Relaxed point defects in Mn2Fe7 (P-3m1)

Each is one defect in a periodic cell, named by the atoms that it adds and removes. Nearby atoms may have rearranged, and its site needn't be the most stable one. Unless it was free, the lattice is the bulk crystal's, which may come from another functional.

One interstitial O atom (Fe63Mn18O, net moment 234.2 μB), relaxed in r2SCAN with the lattice free:
82
Lattice="6.1898 3.5638 -7.5795 0 7.2546 7.6391 6.1898 -3.5638 7.5795" pbc="T T T"
Fe 6.189 3.633 -5.021
Fe 4.124 2.387 -3.293
Fe 8.254 2.387 -3.293
Fe 6.189 6.012 -3.211
Fe 6.189 3.607 -2.582
Mn 2.053 1.141 -1.75
Mn 10.324 1.141 -1.75
Mn 6.189 1.222 -1.737
Mn 4.116 4.779 -1.686
Mn 8.262 4.779 -1.686
Mn 6.189 8.365 -1.678
Fe 4.103 2.38 -0.807
Fe 8.274 2.38 -0.807
Fe 6.189 5.977 -0.752
Fe 6.189 10.501 -0.168
Fe 4.108 0.011 0.011
Fe 8.27 0.011 0.011
Fe 2.073 3.63 0.03
Fe 6.189 3.58 0.012
Fe 10.305 3.63 0.03
Fe 4.108 7.178 0.052
Fe 8.27 7.178 0.052
Fe 2.029 1.217 0.841
Fe 6.189 1.198 0.806
Fe 10.348 1.217 0.84
Fe 4.137 4.793 0.855
Fe 8.241 4.793 0.855
Fe 6.189 8.335 0.872
Mn 4.126 2.382 1.737
Mn 8.252 2.382 1.737
Mn 6.189 5.988 1.799
Fe 4.111 -0.001 2.584
Fe 8.267 -0.001 2.584
Fe 6.189 3.587 2.569
Fe 2.125 3.656 2.636
Fe 10.253 3.656 2.636
Fe 4.137 7.22 2.629
Fe 8.241 7.22 2.629
Fe 2.084 1.241 3.341
Fe 6.189 1.196 3.296
Fe 10.294 1.241 3.341
Fe 4.155 4.822 3.337
Fe 8.222 4.822 3.337
Fe 6.189 8.454 3.35
Fe 6.189 -1.188 4.303
Fe 4.134 2.407 4.305
Fe 8.244 2.407 4.305
Fe 2.093 6.016 4.311
Fe 6.189 6.048 4.346
Fe 10.285 6.016 4.311
Fe 4.125 0.004 5.035
Fe 8.253 0.004 5.035
Fe 6.189 3.614 5.008
Fe 2.086 3.625 5.079
Fe 10.292 3.625 5.079
Fe 4.14 7.244 5.078
Fe 8.238 7.244 5.078
Mn 6.189 1.215 5.841
Mn 4.172 4.833 5.888
Mn 8.206 4.833 5.888
Fe 6.189 -1.161 6.797
Fe 4.139 2.44 6.792
Fe 8.239 2.44 6.792
Fe 2.105 5.981 6.787
Fe 10.273 5.981 6.787
Fe 6.189 6.091 6.837
Fe 6.189 3.677 7.591
O 6.189 -2.364 8.434
Fe 6.189 1.341 8.381
Fe 4.135 4.867 8.437
Fe 8.243 4.867 8.437
Mn 4.107 2.469 9.337
Mn 8.27 2.469 9.337
Mn 2.056 6.031 9.351
Mn 10.322 6.031 9.351
Mn 6.189 6.081 9.386
Mn 6.189 -0.852 9.501
Fe 6.189 3.674 10.135
Fe 6.189 1.309 10.933
Fe 4.123 4.863 10.919
Fe 8.255 4.863 10.919
Fe 6.189 3.617 12.565
